Computed properties of PoGa2S4 (I4/m)

PoGa2S4 was built from PoAl2S4 (I4/m; itself a constructed crystal) by replacing Al by Ga.

Method
Our DFT code relaxed the cell in r2SCAN, with our DFT code's soft PAW datasets, plane waves to 600 eV, Gaussian smearing of 0.02 eV. That geometry also served for the hybrid HSE06 (our DFT code). A copy was also relaxed with PBEsol (VASP) and rVV10+SOC (our DFT code).

Computing times, on virtual CPUs of a shared AMD EPYC server
Method | k-points | One run
r2SCAN (our DFT code) | 5×5×5 | 34 s on 1 CPU
PBEsol (VASP) | 5×5×5 | not given
rVV10+SOC (our DFT code) | 5×5×5 | 51 s on 2 CPUs
r2SCAN+D3(BJ) (our DFT code) | 5×5×5 | 37 s on 2 CPUs
HSE06 (our DFT code) | 3×3×3 | 51 s on 1 CPU
One run is the wall time to compute the 7-atom cell from scratch, at fixed geometry with those k-points, plus any analysis of its bands, orbitals and charges, which differs between methods.

The formation energy's elemental references include the S8 molecule. Spin-orbit coupling splits the 6p bands of Po by 2 eV or more, so the gaps, masses and densities of states of a method without it are rough.

Properties
Property | r2SCAN | HSE06 | PBEsol | rVV10+SOC
Band gap (eV) | 2.01 | 2.52 | 1.54 | 1.52
Formation energy (eV/atom) | −0.635 | n/a | −0.518 | −0.625
Volume per atom (Å³) | 24.88 | n/a | 23.38 | 24.99
Mean static permittivity | 12.8 | n/a | 13.7 | n/a
Bulk modulus (GPa) | n/a | n/a | 21 | 24
Harmonic-mean electron mass (m_e) | 0.386 | n/a | 0.311 | n/a

In r2SCAN the gap is indirect; the valence edge is mainly Po p and S p.

Stability
At 0 K, r2SCAN finds no imaginary vibration at the zone centre.

Structure
The crystal is tetragonal (I4/m). Its primitive cell in POSCAR format:
PoGa2S4
1.0
-3.7622 3.7622 3.0765
3.7622 -3.7622 3.0765
3.7622 3.7622 -3.0765
Ga S Po
2 4 1
Direct
0.75 0.25 0.5
0.25 0.75 0.5
0.1547 0.334 0.4887
0.8453 0.666 0.5113
0.666 0.1547 0.8208
0.334 0.8453 0.1792
0 0 0

Ga has 4 S at 2.30 Å; Po has 4 S at 2.77 Å.